Relaxed point defects in SbLi3Zn4S8 (P-4)

Each is one defect in a periodic cell, named by the atoms that it adds and removes. Nearby atoms may have rearranged, and its site needn't be the most stable one. Unless it was free, the lattice is the bulk crystal's, which may come from another functional.

One interstitial Cu atom (CuLi12S32Sb4Zn16), relaxed in r2SCAN with the lattice free:
65
Lattice="11.0629 0.0064 -0.0002 0.0064 11.058 -0.001 -16.5849 16.5764 10.8124" pbc="T T T"
Li 8.316 2.754 0.012
Li 8.312 8.288 0.016
Sb 5.553 11.039 0.004
Sb 0.022 11.053 0.005
S -1.407 4.168 1.397
S 4.133 4.159 1.351
S 1.442 6.886 1.353
S 6.967 6.859 1.395
S -1.397 9.721 1.386
S 4.121 9.704 1.378
S 1.453 12.386 1.379
S 6.975 12.372 1.381
Zn 2.784 5.525 2.727
Li 0.026 8.28 2.785
Li 5.562 8.3 2.794
Li 0.007 13.792 2.791
Li 5.556 13.812 2.784
Zn -2.744 5.507 2.883
Zn -2.744 11.044 2.916
Zn 2.787 11.045 2.892
S -1.396 6.908 4.057
S 4.13 6.881 4.073
S -4.105 9.662 4.084
S 1.414 9.675 4.066
S -1.385 12.425 4.087
S 4.163 12.419 4.06
S -4.093 15.177 4.061
S 1.446 15.214 4.063
Zn -2.741 8.285 5.393
Zn -8.285 8.372 5.403
Zn -5.499 11.044 5.397
Zn 0.011 11.043 5.396
Zn -8.264 13.711 5.395
Zn -2.747 13.802 5.398
Cu -8.28 16.569 5.41
Zn -5.401 16.559 5.398
Zn -0.081 16.587 5.396
S -9.669 12.439 6.714
S -4.145 12.465 6.715
S -6.894 15.175 6.718
S -1.369 15.166 6.719
S -9.65 17.965 6.723
S -4.11 17.979 6.715
S -6.873 20.702 6.721
S -1.338 20.681 6.711
Zn -11.045 13.802 7.892
Zn -5.508 13.781 7.948
Zn -5.488 19.341 7.893
Zn -11.041 19.358 7.946
Li -2.742 16.573 8.003
Li -8.269 22.102 7.992
Li -2.74 22.098 7.972
Li -8.268 16.57 8.127
S -9.715 15.13 9.431
S -4.186 15.166 9.411
S -12.359 17.974 9.412
S -6.824 18.009 9.431
S -9.67 20.664 9.406
S -4.155 20.673 9.385
S -12.375 23.518 9.386
S -6.877 23.545 9.401
Li -13.81 19.324 10.775
Sb -11.025 22.105 10.782
Sb -5.517 22.093 10.781
Li -13.792 24.865 10.771
